Relaxed structures: P-3m1 TiSe2(0001) on Pm-3m LaPd3(111)

3 cells of TiSe2(0001) on 1 of LaPd3(111), with [01-10] along [10-1]; the film is strained by −3.7% and −3.7% in the plane and +2.4% along its normal. The learned potential PET-MAD placed the film on the substrate, for up to three pairs of terminations. DFT then relaxed up to 6 Å on each side of the interface, with the rest of the substrate held and the rest of the film rigid, and the same atoms of each slab alone.

The interface (5 La, 15 Pd, 12 Se and 6 Ti atoms), relaxed in r2SCAN+rVV10:
38
Lattice="5.9167 0 0 -2.9584 5.124 0 0 0 34.56" pbc="T T F"
La -0.003 3.428 6.574
Pd 1.499 0.871 6.804
Pd 4.416 0.872 6.806
Pd 2.961 3.404 6.807
La 0.001 0.003 9.13
Pd -1.444 2.587 9.114
Pd 1.448 2.583 9.113
Pd 0 5.091 9.115
Pd 0 1.708 11.533
La 2.958 1.708 11.533
Pd -1.479 4.27 11.533
Pd 1.479 4.27 11.533
Pd 4.437 0.835 13.933
Pd 1.463 0.853 13.933
La 0.006 3.41 13.904
Pd 2.978 3.429 13.935
Pd 1.553 2.543 16.248
Pd 2.933 0.065 16.251
Pd 4.386 2.505 16.252
La 5.915 0.001 16.435
Se -1.011 1.78 18.759
Se 1.928 3.36 18.756
Se -0.91 5.117 18.758
Ti 0.001 0 20.308
Ti 2.958 1.712 20.408
Ti 0.004 3.416 20.427
Se 3.976 0.009 21.913
Se 0.979 1.687 21.918
Se -1.984 3.444 21.914
Se 1.974 0.005 24.894
Se -0.985 1.713 24.894
Se 1.974 3.421 24.894
Ti 2.958 1.703 26.463
Ti -0.001 3.411 26.463
Ti 2.958 5.119 26.463
Se 3.946 0.004 28.031
Se 0.988 1.712 28.031
Se -1.97 3.42 28.031

The slab of Pm-3m LaPd3(111) alone (5 La and 15 Pd atoms), relaxed in r2SCAN+rVV10:
20
Lattice="5.9167 0 0 -2.9584 5.124 0 0 0 23.04" pbc="T T F"
La -0.003 3.428 6.558
Pd 1.499 0.871 6.787
Pd 4.416 0.872 6.79
Pd 2.961 3.404 6.79
La 0.001 0.003 9.114
Pd -1.444 2.587 9.098
Pd 1.448 2.583 9.096
Pd 0 5.091 9.099
Pd 0 1.708 11.517
La 2.958 1.708 11.517
Pd -1.479 4.27 11.517
Pd 1.479 4.27 11.517
Pd 1.453 0.835 13.928
Pd 4.462 0.839 13.927
La 0.003 3.414 13.912
Pd 2.961 3.447 13.929
Pd 2.96 0.033 16.227
Pd 1.513 2.54 16.225
Pd 4.407 2.542 16.227
La 0.002 0 16.49

The strained slab of P-3m1 TiSe2(0001) alone (12 Se and 6 Ti atoms), relaxed in r2SCAN+rVV10:
18
Lattice="5.9167 0 0 -2.9584 5.124 0 0 0 22.4" pbc="T T F"
Se 1.985 0.013 6.458
Se -0.974 1.721 6.458
Se 1.985 3.429 6.458
Ti 0.008 0.001 8.038
Ti 2.966 1.71 8.038
Ti 0.008 3.417 8.038
Se 3.956 0.011 9.607
Se 0.998 1.719 9.607
Se -1.961 3.427 9.607
Se 1.978 0.005 12.68
Se -0.98 1.713 12.68
Se 1.978 3.421 12.68
Ti 2.962 1.703 14.249
Ti 0.004 3.411 14.249
Ti -2.955 5.119 14.249
Se 3.951 0.004 15.817
Se 0.993 1.712 15.817
Se -1.966 3.42 15.817
